Relaxed structures from a DFT study of the reaction B2H6(g) → BH3* + BH3(g) (dissociative adsorption) at the two atoms of one dimer (bare Ge and bare Ge) on otherwise H-covered Ge(001)-2×1, strained by −3.0% in its plane

They can include metastable forms and reference structures, such as a clean host or a free molecule. Learned potentials proposed many of the starting structures, and made any amorphous part.

A slab (Ge112H46), relaxed in r2SCAN+rVV10 with the first 64 atoms held:
158
Lattice="15.5209 0 0 0 15.5209 0 0 0 27.5" pbc="T T F"
H 1.94 0.792 6
H 5.82 0.792 6
H 9.701 0.792 6
H 13.581 0.792 6
H 1.94 3.088 6
H 5.82 3.088 6
H 9.701 3.088 6
H 13.581 3.088 6
H 1.94 4.672 6
H 5.82 4.672 6
H 9.701 4.672 6
H 13.581 4.672 6
H 1.94 6.968 6
H 5.82 6.968 6
H 9.701 6.968 6
H 13.581 6.968 6
H 1.94 8.552 6
H 5.82 8.552 6
H 9.701 8.552 6
H 13.581 8.552 6
H 1.94 10.849 6
H 5.82 10.849 6
H 9.701 10.849 6
H 13.581 10.849 6
H 1.94 12.433 6
H 5.82 12.433 6
H 9.701 12.433 6
H 13.581 12.433 6
H 1.94 14.729 6
H 5.82 14.729 6
H 9.701 14.729 6
H 13.581 14.729 6
Ge 1.94 1.94 7.026
Ge 5.82 1.94 7.026
Ge 9.701 1.94 7.026
Ge 13.581 1.94 7.026
Ge 1.94 5.82 7.026
Ge 5.82 5.82 7.026
Ge 9.701 5.82 7.026
Ge 13.581 5.82 7.026
Ge 1.94 9.701 7.026
Ge 5.82 9.701 7.026
Ge 9.701 9.701 7.026
Ge 13.581 9.701 7.026
Ge 1.94 13.581 7.026
Ge 5.82 13.581 7.026
Ge 9.701 13.581 7.026
Ge 13.581 13.581 7.026
Ge 0 1.94 8.47
Ge 3.88 1.94 8.47
Ge 7.76 1.94 8.47
Ge 11.641 1.94 8.47
Ge 0 5.82 8.47
Ge 3.88 5.82 8.47
Ge 7.76 5.82 8.47
Ge 11.641 5.82 8.47
Ge 0 9.701 8.47
Ge 3.88 9.701 8.47
Ge 7.76 9.701 8.47
Ge 11.641 9.701 8.47
Ge 0 13.581 8.47
Ge 3.88 13.581 8.47
Ge 7.76 13.581 8.47
Ge 11.641 13.581 8.47
Ge 3.912 0 9.91
Ge 7.734 0 9.909
Ge 11.674 0 9.908
Ge 15.496 0 9.907
Ge 3.906 3.88 9.908
Ge 7.731 3.881 9.909
Ge 11.67 3.882 9.91
Ge 15.487 3.882 9.911
Ge 3.905 7.76 9.907
Ge 7.734 7.761 9.904
Ge 11.679 7.76 9.912
Ge 15.489 7.761 9.908
Ge 3.906 11.641 9.908
Ge 7.731 11.64 9.909
Ge 11.67 11.639 9.91
Ge 15.487 11.64 9.911
Ge 1.943 0 11.279
Ge 9.705 0 11.276
Ge 1.937 3.88 11.278
Ge 9.698 3.876 11.28
Ge 1.938 7.761 11.278
Ge 9.701 7.761 11.274
Ge 1.937 11.641 11.278
Ge 9.698 11.645 11.28
Ge 5.824 0 11.426
Ge 13.587 0 11.421
Ge 5.819 3.874 11.422
Ge 13.577 3.888 11.433
Ge 5.823 7.76 11.413
Ge 13.588 7.76 11.435
Ge 5.819 11.646 11.422
Ge 13.578 11.633 11.433
Ge 1.942 1.94 12.68
Ge 9.707 1.937 12.681
Ge 1.94 5.82 12.679
Ge 9.739 5.826 12.685
Ge 1.94 9.701 12.679
Ge 9.74 9.694 12.686
Ge 1.942 13.581 12.68
Ge 9.707 13.584 12.681
Ge 5.823 1.94 12.913
Ge 13.584 1.939 12.905
Ge 5.811 5.824 12.896
Ge 13.563 5.825 12.927
Ge 5.811 9.697 12.895
Ge 13.564 9.696 12.927
Ge 5.824 13.581 12.913
Ge 13.585 13.582 12.905
Ge 0.097 1.941 14.247
Ge 3.786 1.94 14.248
Ge 7.862 1.94 14.248
Ge 11.554 1.946 14.245
Ge 0.093 5.822 14.244
Ge 3.784 5.82 14.247
Ge 7.839 5.79 14.25
Ge 0.093 9.699 14.244
Ge 3.784 9.701 14.247
Ge 7.839 9.732 14.249
Ge 0.097 13.58 14.247
Ge 3.787 13.581 14.248
Ge 7.862 13.581 14.248
Ge 11.554 13.575 14.246
Ge 11.548 5.926 14.306
Ge 11.548 9.595 14.306
Ge 8.854 7.76 15.186
Ge 10.987 3.911 15.532
Ge 10.987 11.61 15.532
Ge 0.7 0 15.552
Ge 3.181 0 15.554
Ge 8.47 0 15.555
Ge 10.952 0 15.551
Ge 0.7 3.883 15.551
Ge 3.181 3.879 15.553
Ge 8.508 3.869 15.556
Ge 0.702 7.76 15.551
Ge 3.183 7.761 15.552
Ge 0.7 11.638 15.551
Ge 3.182 11.642 15.553
Ge 8.507 11.652 15.556
Ge 11.229 7.761 15.971
H 0.122 0 16.976
H 3.762 0.001 16.976
H 7.889 -0.001 16.978
H 11.528 0.001 16.975
H 0.123 3.88 16.975
H 3.764 3.882 16.975
H 7.902 3.889 16.968
H 11.529 3.873 16.97
H 0.128 7.76 16.976
H 3.766 7.761 16.973
H 0.124 11.639 16.975
H 3.764 11.639 16.975
H 7.902 11.631 16.967
H 11.528 11.649 16.971

A slab (B2Ge112H52), relaxed in r2SCAN+rVV10 with the first 64 atoms held:
166
Lattice="15.5209 0 0 0 15.5209 0 0 0 27.5" pbc="T T F"
H 1.94 0.792 6
H 5.82 0.792 6
H 9.701 0.792 6
H 13.581 0.792 6
H 1.94 3.088 6
H 5.82 3.088 6
H 9.701 3.088 6
H 13.581 3.088 6
H 1.94 4.672 6
H 5.82 4.672 6
H 9.701 4.672 6
H 13.581 4.672 6
H 1.94 6.968 6
H 5.82 6.968 6
H 9.701 6.968 6
H 13.581 6.968 6
H 1.94 8.552 6
H 5.82 8.552 6
H 9.701 8.552 6
H 13.581 8.552 6
H 1.94 10.849 6
H 5.82 10.849 6
H 9.701 10.849 6
H 13.581 10.849 6
H 1.94 12.433 6
H 5.82 12.433 6
H 9.701 12.433 6
H 13.581 12.433 6
H 1.94 14.729 6
H 5.82 14.729 6
H 9.701 14.729 6
H 13.581 14.729 6
Ge 1.94 1.94 7.026
Ge 5.82 1.94 7.026
Ge 9.701 1.94 7.026
Ge 13.581 1.94 7.026
Ge 1.94 5.82 7.026
Ge 5.82 5.82 7.026
Ge 9.701 5.82 7.026
Ge 13.581 5.82 7.026
Ge 1.94 9.701 7.026
Ge 5.82 9.701 7.026
Ge 9.701 9.701 7.026
Ge 13.581 9.701 7.026
Ge 1.94 13.581 7.026
Ge 5.82 13.581 7.026
Ge 9.701 13.581 7.026
Ge 13.581 13.581 7.026
Ge 0 1.94 8.47
Ge 3.88 1.94 8.47
Ge 7.76 1.94 8.47
Ge 11.641 1.94 8.47
Ge 0 5.82 8.47
Ge 3.88 5.82 8.47
Ge 7.76 5.82 8.47
Ge 11.641 5.82 8.47
Ge 0 9.701 8.47
Ge 3.88 9.701 8.47
Ge 7.76 9.701 8.47
Ge 11.641 9.701 8.47
Ge 0 13.581 8.47
Ge 3.88 13.581 8.47
Ge 7.76 13.581 8.47
Ge 11.641 13.581 8.47
Ge 3.911 0 9.91
Ge 7.734 0 9.909
Ge 11.673 0 9.908
Ge 15.495 0 9.907
Ge 3.906 3.88 9.908
Ge 7.731 3.882 9.911
Ge 11.668 3.881 9.909
Ge 15.487 3.881 9.91
Ge 3.904 7.76 9.907
Ge 7.734 7.761 9.904
Ge 11.677 7.76 9.909
Ge 15.489 7.761 9.908
Ge 3.908 11.641 9.909
Ge 7.732 11.639 9.911
Ge 11.672 11.641 9.907
Ge 15.488 11.64 9.91
Ge 1.942 0 11.279
Ge 9.704 0 11.278
Ge 1.938 3.88 11.278
Ge 9.699 3.878 11.283
Ge 1.937 7.761 11.279
Ge 9.701 7.762 11.272
Ge 1.939 11.641 11.277
Ge 9.704 11.647 11.278
Ge 5.824 -0.001 11.427
Ge 13.585 0 11.422
Ge 5.818 3.877 11.426
Ge 13.576 3.885 11.428
Ge 5.821 7.761 11.414
Ge 13.586 7.76 11.431
Ge 5.819 11.643 11.426
Ge 13.577 11.636 11.428
Ge 1.941 1.941 12.68
Ge 9.707 1.938 12.682
Ge 1.936 5.82 12.68
Ge 9.739 5.83 12.686
Ge 1.939 9.702 12.68
Ge 9.743 9.698 12.678
Ge 1.941 13.58 12.68
Ge 9.706 13.583 12.683
Ge 5.822 1.94 12.913
Ge 13.581 1.94 12.904
Ge 5.807 5.829 12.901
Ge 13.554 5.821 12.918
Ge 5.81 9.692 12.903
Ge 13.556 9.7 12.917
Ge 5.824 13.58 12.915
Ge 13.581 13.581 12.904
Ge 0.094 1.941 14.246
Ge 3.785 1.939 14.249
Ge 7.861 1.939 14.248
Ge 11.552 1.948 14.248
Ge 0.081 5.816 14.235
Ge 7.846 5.791 14.241
Ge 0.083 9.705 14.233
Ge 7.855 9.73 14.228
Ge 0.094 13.58 14.245
Ge 3.785 13.58 14.249
Ge 11.553 13.573 14.248
Ge 3.778 5.823 14.255
Ge 11.547 5.936 14.305
Ge 11.549 9.586 14.301
Ge 3.78 9.698 14.255
Ge 7.861 13.577 14.253
Ge 8.835 7.765 15.237
Ge 10.985 3.918 15.529
Ge 0.669 7.76 15.536
Ge 0.695 11.637 15.549
Ge 10.986 11.602 15.528
Ge 0.698 -0.001 15.551
Ge 3.179 -0.001 15.554
Ge 8.47 -0.001 15.556
Ge 10.953 0 15.551
Ge 0.694 3.884 15.55
Ge 3.177 3.879 15.555
Ge 8.504 3.87 15.552
Ge 3.143 7.762 15.552
Ge 3.176 11.642 15.555
Ge 8.505 11.641 15.553
Ge 11.244 7.762 15.979
H 0.119 -0.001 16.975
H 3.759 0 16.977
H 7.89 0.002 16.979
H 11.527 0.001 16.977
H 0.118 3.883 16.974
H 3.76 3.883 16.978
H 7.893 3.89 16.963
H 11.522 3.878 16.969
H 0.098 7.76 16.962
H 3.682 7.762 16.989
H 6.087 8.567 17.021
H 0.116 11.637 16.973
H 3.757 11.639 16.978
H 7.896 11.606 16.965
H 11.527 11.641 16.967
H 6.348 6.542 17.157
H 7.993 7.769 17.263
B 6.799 7.729 17.466
B 6.23 6.422 18.473
H 5.072 6.348 18.724
H 6.635 7.648 18.762
H 7.027 5.64 18.875

A slab (B2Ge112H52), relaxed in r2SCAN+rVV10 with the first 64 atoms held:
166
Lattice="15.5209 0 0 0 15.5209 0 0 0 27.5" pbc="T T F"
H 1.94 0.792 6
H 5.82 0.792 6
H 9.701 0.792 6
H 13.581 0.792 6
H 1.94 3.088 6
H 5.82 3.088 6
H 9.701 3.088 6
H 13.581 3.088 6
H 1.94 4.672 6
H 5.82 4.672 6
H 9.701 4.672 6
H 13.581 4.672 6
H 1.94 6.968 6
H 5.82 6.968 6
H 9.701 6.968 6
H 13.581 6.968 6
H 1.94 8.552 6
H 5.82 8.552 6
H 9.701 8.552 6
H 13.581 8.552 6
H 1.94 10.849 6
H 5.82 10.849 6
H 9.701 10.849 6
H 13.581 10.849 6
H 1.94 12.433 6
H 5.82 12.433 6
H 9.701 12.433 6
H 13.581 12.433 6
H 1.94 14.729 6
H 5.82 14.729 6
H 9.701 14.729 6
H 13.581 14.729 6
Ge 1.94 1.94 7.026
Ge 5.82 1.94 7.026
Ge 9.701 1.94 7.026
Ge 13.581 1.94 7.026
Ge 1.94 5.82 7.026
Ge 5.82 5.82 7.026
Ge 9.701 5.82 7.026
Ge 13.581 5.82 7.026
Ge 1.94 9.701 7.026
Ge 5.82 9.701 7.026
Ge 9.701 9.701 7.026
Ge 13.581 9.701 7.026
Ge 1.94 13.581 7.026
Ge 5.82 13.581 7.026
Ge 9.701 13.581 7.026
Ge 13.581 13.581 7.026
Ge 0 1.94 8.47
Ge 3.88 1.94 8.47
Ge 7.76 1.94 8.47
Ge 11.641 1.94 8.47
Ge 0 5.82 8.47
Ge 3.88 5.82 8.47
Ge 7.76 5.82 8.47
Ge 11.641 5.82 8.47
Ge 0 9.701 8.47
Ge 3.88 9.701 8.47
Ge 7.76 9.701 8.47
Ge 11.641 9.701 8.47
Ge 0 13.581 8.47
Ge 3.88 13.581 8.47
Ge 7.76 13.581 8.47
Ge 11.641 13.581 8.47
Ge 3.911 0 9.909
Ge 7.734 0 9.909
Ge 11.674 0 9.907
Ge 15.495 0 9.907
Ge 3.905 3.88 9.907
Ge 7.732 3.881 9.91
Ge 11.671 3.88 9.908
Ge 15.485 3.882 9.911
Ge 3.903 7.761 9.907
Ge 7.734 7.761 9.904
Ge 11.676 7.761 9.911
Ge 15.488 7.761 9.909
Ge 3.905 11.641 9.908
Ge 7.732 11.639 9.911
Ge 11.672 11.64 9.909
Ge 15.486 11.639 9.912
Ge 1.942 -0.001 11.279
Ge 9.705 0.003 11.276
Ge 1.936 3.879 11.277
Ge 9.703 3.876 11.278
Ge 1.936 7.761 11.279
Ge 9.7 7.762 11.274
Ge 1.938 11.639 11.279
Ge 9.702 11.644 11.28
Ge 5.823 0.001 11.425
Ge 13.586 0.001 11.422
Ge 5.818 3.875 11.42
Ge 13.575 3.889 11.434
Ge 5.82 7.762 11.412
Ge 13.585 7.761 11.434
Ge 5.818 11.645 11.422
Ge 13.577 11.632 11.434
Ge 1.94 1.94 12.679
Ge 9.705 1.939 12.683
Ge 1.935 5.819 12.679
Ge 9.741 5.825 12.679
Ge 1.939 9.699 12.683
Ge 9.74 9.697 12.685
Ge 1.942 13.579 12.68
Ge 9.71 13.586 12.678
Ge 5.823 1.941 12.912
Ge 13.581 1.94 12.905
Ge 5.805 5.825 12.892
Ge 13.553 5.826 12.928
Ge 5.807 9.696 12.898
Ge 13.556 9.695 12.929
Ge 5.822 13.581 12.91
Ge 13.584 13.582 12.904
Ge 0.094 1.94 14.246
Ge 3.785 1.939 14.246
Ge 11.551 1.95 14.248
Ge 0.086 5.82 14.241
Ge 3.78 5.819 14.247
Ge 7.844 5.785 14.221
Ge 0.088 9.699 14.243
Ge 7.844 9.735 14.235
Ge 0.096 13.579 14.247
Ge 3.787 13.58 14.248
Ge 7.863 13.587 14.239
Ge 11.554 13.576 14.246
Ge 7.86 1.944 14.25
Ge 11.54 5.938 14.311
Ge 11.542 9.583 14.312
Ge 3.784 9.698 14.255
Ge 8.815 7.755 15.221
Ge 0.697 3.883 15.55
Ge 10.98 3.918 15.531
Ge 0.691 7.758 15.549
Ge 10.986 11.607 15.527
Ge 8.506 11.658 15.543
Ge 0.699 0 15.551
Ge 3.18 0 15.553
Ge 8.469 0.002 15.554
Ge 10.951 0.001 15.55
Ge 3.178 3.878 15.551
Ge 8.5 3.879 15.553
Ge 3.171 7.756 15.554
Ge 0.698 11.636 15.551
Ge 3.18 11.642 15.556
Ge 11.215 7.76 15.993
H 0.122 -0.001 16.975
H 3.761 0.002 16.975
H 11.524 0 16.976
H 0.121 3.879 16.974
H 3.762 3.884 16.973
H 7.89 3.91 16.964
H 11.519 3.877 16.971
H 3.744 7.747 16.98
H 0.117 7.757 16.974
H 0.122 11.64 16.976
H 3.763 11.641 16.978
H 11.517 11.65 16.97
H 7.9 11.656 16.958
H 7.886 15.515 16.976
H 7.51 7.539 17.066
H 6.126 9.087 17.132
B 7.035 8.502 17.623
H 7.991 9.334 17.936
H 6.731 8.122 18.839
B 7.701 8.955 19.171
H 8.614 8.335 19.606
H 7.223 9.882 19.739

A slab (B2Ge112H52), relaxed in r2SCAN+rVV10 with the first 64 atoms held:
166
Lattice="15.5209 0 0 0 15.5209 0 0 0 27.5" pbc="T T F"
H 1.94 0.792 6
H 5.82 0.792 6
H 9.701 0.792 6
H 13.581 0.792 6
H 1.94 3.088 6
H 5.82 3.088 6
H 9.701 3.088 6
H 13.581 3.088 6
H 1.94 4.672 6
H 5.82 4.672 6
H 9.701 4.672 6
H 13.581 4.672 6
H 1.94 6.968 6
H 5.82 6.968 6
H 9.701 6.968 6
H 13.581 6.968 6
H 1.94 8.552 6
H 5.82 8.552 6
H 9.701 8.552 6
H 13.581 8.552 6
H 1.94 10.849 6
H 5.82 10.849 6
H 9.701 10.849 6
H 13.581 10.849 6
H 1.94 12.433 6
H 5.82 12.433 6
H 9.701 12.433 6
H 13.581 12.433 6
H 1.94 14.729 6
H 5.82 14.729 6
H 9.701 14.729 6
H 13.581 14.729 6
Ge 1.94 1.94 7.026
Ge 5.82 1.94 7.026
Ge 9.701 1.94 7.026
Ge 13.581 1.94 7.026
Ge 1.94 5.82 7.026
Ge 5.82 5.82 7.026
Ge 9.701 5.82 7.026
Ge 13.581 5.82 7.026
Ge 1.94 9.701 7.026
Ge 5.82 9.701 7.026
Ge 9.701 9.701 7.026
Ge 13.581 9.701 7.026
Ge 1.94 13.581 7.026
Ge 5.82 13.581 7.026
Ge 9.701 13.581 7.026
Ge 13.581 13.581 7.026
Ge 0 1.94 8.47
Ge 3.88 1.94 8.47
Ge 7.76 1.94 8.47
Ge 11.641 1.94 8.47
Ge 0 5.82 8.47
Ge 3.88 5.82 8.47
Ge 7.76 5.82 8.47
Ge 11.641 5.82 8.47
Ge 0 9.701 8.47
Ge 3.88 9.701 8.47
Ge 7.76 9.701 8.47
Ge 11.641 9.701 8.47
Ge 0 13.581 8.47
Ge 3.88 13.581 8.47
Ge 7.76 13.581 8.47
Ge 11.641 13.581 8.47
Ge 3.911 0 9.91
Ge 7.734 0 9.909
Ge 11.672 0 9.908
Ge 15.494 0 9.907
Ge 3.905 3.88 9.907
Ge 7.732 3.881 9.91
Ge 11.671 3.881 9.909
Ge 15.486 3.882 9.911
Ge 3.903 7.76 9.906
Ge 7.735 7.761 9.904
Ge 11.677 7.76 9.91
Ge 15.488 7.761 9.908
Ge 3.905 11.641 9.907
Ge 7.733 11.64 9.91
Ge 11.673 11.64 9.908
Ge 15.486 11.64 9.911
Ge 1.941 0 11.278
Ge 9.704 0 11.279
Ge 1.937 3.881 11.278
Ge 9.701 3.877 11.281
Ge 1.937 7.76 11.278
Ge 9.701 7.76 11.273
Ge 1.937 11.641 11.278
Ge 9.704 11.646 11.279
Ge 5.824 0 11.426
Ge 13.585 0 11.423
Ge 5.818 3.874 11.421
Ge 13.576 3.889 11.434
Ge 5.821 7.76 11.411
Ge 13.586 7.761 11.433
Ge 5.818 11.647 11.42
Ge 13.577 11.632 11.434
Ge 1.94 1.94 12.68
Ge 9.706 1.938 12.683
Ge 1.936 5.821 12.68
Ge 9.738 5.826 12.683
Ge 1.937 9.7 12.68
Ge 9.744 9.696 12.68
Ge 1.94 13.581 12.68
Ge 9.706 13.583 12.684
Ge 5.823 1.94 12.913
Ge 13.581 1.94 12.905
Ge 5.807 5.824 12.893
Ge 13.557 5.826 12.927
Ge 5.808 9.697 12.891
Ge 13.558 9.695 12.928
Ge 5.824 13.581 12.912
Ge 13.581 13.581 12.906
Ge 0.095 1.941 14.246
Ge 3.785 1.94 14.247
Ge 7.86 1.941 14.25
Ge 11.552 1.947 14.249
Ge 0.088 5.822 14.244
Ge 3.782 5.82 14.248
Ge 7.842 5.785 14.231
Ge 0.089 9.699 14.243
Ge 3.784 9.701 14.247
Ge 7.847 9.738 14.221
Ge 0.095 13.58 14.247
Ge 3.786 13.582 14.246
Ge 11.542 5.936 14.308
Ge 11.545 9.587 14.311
Ge 7.86 13.579 14.251
Ge 11.552 13.572 14.251
Ge 8.808 7.763 15.219
Ge 10.983 3.917 15.529
Ge 10.982 11.604 15.534
Ge 0.699 0 15.551
Ge 3.18 0 15.553
Ge 8.468 0 15.556
Ge 10.95 0 15.552
Ge 0.698 3.884 15.55
Ge 3.179 3.879 15.552
Ge 8.503 3.874 15.555
Ge 0.695 7.761 15.552
Ge 3.178 7.761 15.552
Ge 0.699 11.637 15.551
Ge 3.18 11.642 15.551
Ge 8.5 11.644 15.554
Ge 11.218 7.76 15.982
H 0.122 0 16.975
H 3.762 0.001 16.975
H 7.887 0 16.979
H 11.523 0.002 16.978
H 0.122 3.879 16.975
H 3.761 3.882 16.975
H 7.898 3.896 16.968
H 11.521 3.878 16.97
H 0.122 7.76 16.978
H 3.768 7.762 16.973
H 7.488 7.907 16.963
H 0.124 11.639 16.976
H 3.764 11.638 16.973
H 7.888 11.614 16.964
H 11.519 11.645 16.974
B 7.5 7.461 18.088
H 6.84 6.509 18.341
H 8.734 7.269 18.463
H 7.214 8.442 18.901
H 9.107 9.236 18.896
B 8.481 8.296 19.261
H 8.498 7.907 20.382

A slab (BGe112H49), relaxed in r2SCAN+rVV10 with the first 64 atoms held:
162
Lattice="15.5209 0 0 0 15.5209 0 0 0 27.5" pbc="T T F"
H 1.94 0.792 6
H 5.82 0.792 6
H 9.701 0.792 6
H 13.581 0.792 6
H 1.94 3.088 6
H 5.82 3.088 6
H 9.701 3.088 6
H 13.581 3.088 6
H 1.94 4.672 6
H 5.82 4.672 6
H 9.701 4.672 6
H 13.581 4.672 6
H 1.94 6.968 6
H 5.82 6.968 6
H 9.701 6.968 6
H 13.581 6.968 6
H 1.94 8.552 6
H 5.82 8.552 6
H 9.701 8.552 6
H 13.581 8.552 6
H 1.94 10.849 6
H 5.82 10.849 6
H 9.701 10.849 6
H 13.581 10.849 6
H 1.94 12.433 6
H 5.82 12.433 6
H 9.701 12.433 6
H 13.581 12.433 6
H 1.94 14.729 6
H 5.82 14.729 6
H 9.701 14.729 6
H 13.581 14.729 6
Ge 1.94 1.94 7.026
Ge 5.82 1.94 7.026
Ge 9.701 1.94 7.026
Ge 13.581 1.94 7.026
Ge 1.94 5.82 7.026
Ge 5.82 5.82 7.026
Ge 9.701 5.82 7.026
Ge 13.581 5.82 7.026
Ge 1.94 9.701 7.026
Ge 5.82 9.701 7.026
Ge 9.701 9.701 7.026
Ge 13.581 9.701 7.026
Ge 1.94 13.581 7.026
Ge 5.82 13.581 7.026
Ge 9.701 13.581 7.026
Ge 13.581 13.581 7.026
Ge 0 1.94 8.47
Ge 3.88 1.94 8.47
Ge 7.76 1.94 8.47
Ge 11.641 1.94 8.47
Ge 0 5.82 8.47
Ge 3.88 5.82 8.47
Ge 7.76 5.82 8.47
Ge 11.641 5.82 8.47
Ge 0 9.701 8.47
Ge 3.88 9.701 8.47
Ge 7.76 9.701 8.47
Ge 11.641 9.701 8.47
Ge 0 13.581 8.47
Ge 3.88 13.581 8.47
Ge 7.76 13.581 8.47
Ge 11.641 13.581 8.47
Ge 3.905 0 9.907
Ge 7.727 0 9.909
Ge 11.668 0 9.91
Ge 15.49 0 9.911
Ge 3.911 3.88 9.907
Ge 7.732 3.884 9.913
Ge 11.671 3.882 9.91
Ge 15.499 3.879 9.906
Ge 3.909 7.76 9.908
Ge 7.719 7.761 9.909
Ge 11.669 7.76 9.906
Ge 15.497 7.761 9.906
Ge 3.911 11.641 9.908
Ge 7.733 11.637 9.913
Ge 11.671 11.639 9.91
Ge 15.499 11.642 9.906
Ge 1.938 0 11.28
Ge 9.697 0 11.276
Ge 1.943 3.88 11.279
Ge 9.706 3.877 11.287
Ge 1.941 7.76 11.28
Ge 9.698 7.76 11.27
Ge 1.943 11.641 11.279
Ge 9.706 11.643 11.287
Ge 5.814 0 11.423
Ge 13.577 0 11.429
Ge 5.818 3.881 11.426
Ge 13.587 3.87 11.417
Ge 5.811 7.761 11.432
Ge 13.581 7.76 11.415
Ge 5.818 11.64 11.426
Ge 13.587 11.652 11.417
Ge 1.94 1.94 12.681
Ge 9.695 1.936 12.684
Ge 1.94 5.82 12.68
Ge 9.656 5.836 12.692
Ge 1.941 9.701 12.681
Ge 9.657 9.685 12.692
Ge 1.94 13.581 12.681
Ge 9.695 13.585 12.685
Ge 5.816 1.938 12.906
Ge 13.579 1.94 12.916
Ge 5.819 5.816 12.912
Ge 13.603 5.817 12.889
Ge 5.82 9.704 12.913
Ge 13.604 9.704 12.889
Ge 5.816 13.583 12.906
Ge 13.579 13.581 12.916
Ge 0.096 1.94 14.249
Ge 3.783 1.942 14.249
Ge 7.847 1.945 14.246
Ge 3.783 5.822 14.247
Ge 11.578 5.773 14.238
Ge 3.784 9.698 14.247
Ge 11.58 9.75 14.239
Ge 0.096 13.581 14.25
Ge 3.783 13.579 14.25
Ge 7.847 13.576 14.247
Ge 11.539 1.941 14.252
Ge 0.1 5.819 14.252
Ge 7.827 5.881 14.289
Ge 7.828 9.639 14.29
Ge 0.101 9.701 14.252
Ge 11.54 13.582 14.252
Ge 10.647 7.762 15.187
Ge 8.409 3.899 15.548
Ge 8.41 11.621 15.549
Ge 0.701 0 15.555
Ge 3.182 0 15.554
Ge 8.447 0 15.552
Ge 10.929 0.001 15.559
Ge 0.703 3.877 15.557
Ge 3.184 3.884 15.555
Ge 10.888 3.869 15.562
Ge 0.708 7.76 15.555
Ge 3.188 7.76 15.557
Ge 0.703 11.643 15.557
Ge 3.185 11.637 15.556
Ge 10.889 11.655 15.562
Ge 8.216 7.76 15.816
H 0.118 -0.001 16.976
H 3.76 0.001 16.976
H 7.87 0 16.974
H 11.509 0.001 16.982
H 0.118 3.879 16.977
H 3.764 3.885 16.976
H 7.86 3.864 16.979
H 11.501 3.903 16.968
H 0.142 7.758 16.982
H 3.756 7.76 16.979
H 0.118 11.64 16.977
H 3.764 11.636 16.977
H 11.501 11.62 16.969
H 7.862 11.657 16.979
H 6.398 7.741 17.668
B 7.602 7.756 17.812
H 8.055 8.786 18.248
H 8.077 6.736 18.251
